Relaxed structures: In0.375Ga0.625As/In0.625Al0.375P on In0.375Ga0.625As(001)

Each layer is strained to the substrate's lattice, and an alloy is one quasirandom cell.

Bulk In0.625Al0.375P, strained in its (001) plane (In0.625Al0.375P), relaxed in r2SCAN+rVV10:
{"group": "Pm", "cell": {"a": 8.222, "b": 8.222, "c": 11.237, "beta": 90.0}, "sites": [["Al", "1a", 0.5037, 0, 0.5682], ["Al", "1b", 0.5034, 0.5, 0.5674], ["Al", "1b", 0.5041, 0.5, 0.0575], ["Al", "1b", 0.9961, 0.5, 0.5665], ["Al", "2c", 0.7459, 0.2539, 0.8079], ["In", "1a", 0.504, 0, 0.0577], ["In", "1a", 0.9949, 0, 0.5675], ["In", "1a", 0.9961, 0, 0.0574], ["In", "1b", 0.9961, 0.5, 0.0572], ["In", "2c", 0.2544, 0.2545, 0.8079], ["In", "2c", 0.2548, 0.2544, 0.3169], ["In", "2c", 0.7457, 0.2546, 0.3181], ["P", "1a", 0.25, 0, 0.1872], ["P", "1a", 0.2628, 0, 0.682], ["P", "1a", 0.7357, 0, 0.6972], ["P", "1a", 0.7502, 0, 0.1924], ["P", "1b", 0.2497, 0.5, 0.6717], ["P", "1b", 0.2635, 0.5, 0.1769], ["P", "1b", 0.7364, 0.5, 0.1819], ["P", "1b", 0.7495, 0.5, 0.6871], ["P", "2c", 0.5013, 0.2501, 0.4562], ["P", "2c", 0.5128, 0.2635, 0.9348], ["P", "2c", 0.9878, 0.2499, 0.9244], ["P", "2c", 0.9993, 0.2636, 0.4459]]}

A superlattice of the two layers (7 Al, 24 As, 15 Ga, 26 In and 24 P atoms), relaxed in r2SCAN:
96
Lattice="8.2222 0 0 0 8.2222 0 0 0 34.3138" pbc="T T T"
Ga 0.01 4.155 0.734
Ga 4.103 4.147 0.757
In 0.01 8.193 0.758
Ga 4.102 8.18 0.762
As 2.054 4.202 2.122
As 6.17 4.202 2.103
As 2.164 8.125 2.233
As 6.06 8.126 2.214
In 2.095 2.09 3.645
In 6.128 2.09 3.633
Ga 2.091 6.125 3.635
Ga 6.132 6.125 3.622
As 8.22 6.161 4.956
As 8.219 2.047 5.14
As 4.115 6.059 5.076
As 4.115 2.161 5.259
Ga 4.113 4.153 6.638
In 8.221 4.153 6.628
In 4.113 8.178 6.635
In 8.221 8.168 6.634
As 2.158 4.131 8.111
As 6.065 4.131 8.114
As 2.057 8.216 8.225
As 6.167 8.216 8.228
Ga 2.091 2.096 9.531
Ga 6.133 2.096 9.532
Ga 2.09 6.14 9.523
Ga 6.133 6.14 9.524
As 0.001 6.071 10.816
As 0.001 2.165 10.865
As 4.111 6.166 10.92
As 4.111 2.057 10.972
Ga 4.112 4.145 12.314
Ga 8.221 4.151 12.303
In -0.001 8.199 12.318
Ga 4.112 8.186 12.325
As 2.056 4.198 13.674
As 6.167 4.198 13.678
As 2.161 8.128 13.784
As 6.061 8.129 13.788
In 2.097 2.086 15.206
In 6.126 2.086 15.214
Ga 2.093 6.127 15.192
Ga 6.13 6.127 15.198
As 0.004 6.162 16.518
As 4.108 6.048 16.638
As 0.005 2.045 16.712
As 4.107 2.16 16.833
In 0.004 4.156 18.194
Al 4.105 4.15 18.211
In 0.005 8.166 18.204
In 4.105 8.17 18.197
P 2.164 4.141 19.582
P 6.057 4.141 19.551
P 2.058 8.197 19.697
P 6.165 8.197 19.669
In 2.095 2.091 21.105
In 6.131 2.093 21.064
In 6.13 6.131 21.118
In 2.096 6.132 21.158
P 8.201 2.169 22.527
P 4.137 2.056 22.644
P 8.202 6.055 22.564
P 4.136 6.166 22.682
Al 4.149 0.006 23.911
In 8.173 0.008 23.9
Al 4.145 4.104 23.901
Al 8.183 4.104 23.892
P 2.053 4.107 25.059
P 2.161 0.002 25.174
P 6.162 4.108 25.242
P 6.049 0.002 25.355
In 2.093 2.092 26.583
Al 6.133 2.087 26.582
In 2.092 6.129 26.582
Al 6.133 6.134 26.583
P 8.119 2.055 27.877
P 8.119 6.167 27.887
P 4.22 2.166 27.996
P 4.219 6.056 28.005
In 4.152 0.006 29.371
In 8.182 0.007 29.367
Al 4.151 4.104 29.367
In 8.182 4.104 29.365
P 2.166 4.096 30.681
P 2.054 0.015 30.802
P 6.052 4.096 30.773
P 6.169 0.015 30.894
In 2.093 6.129 32.211
In 2.094 2.095 32.267
In 6.131 2.096 32.33
In 6.132 6.129 32.272
P 0.018 2.17 33.747
P 0.018 6.062 33.664
P 4.095 6.163 33.772
P 4.095 2.054 33.856
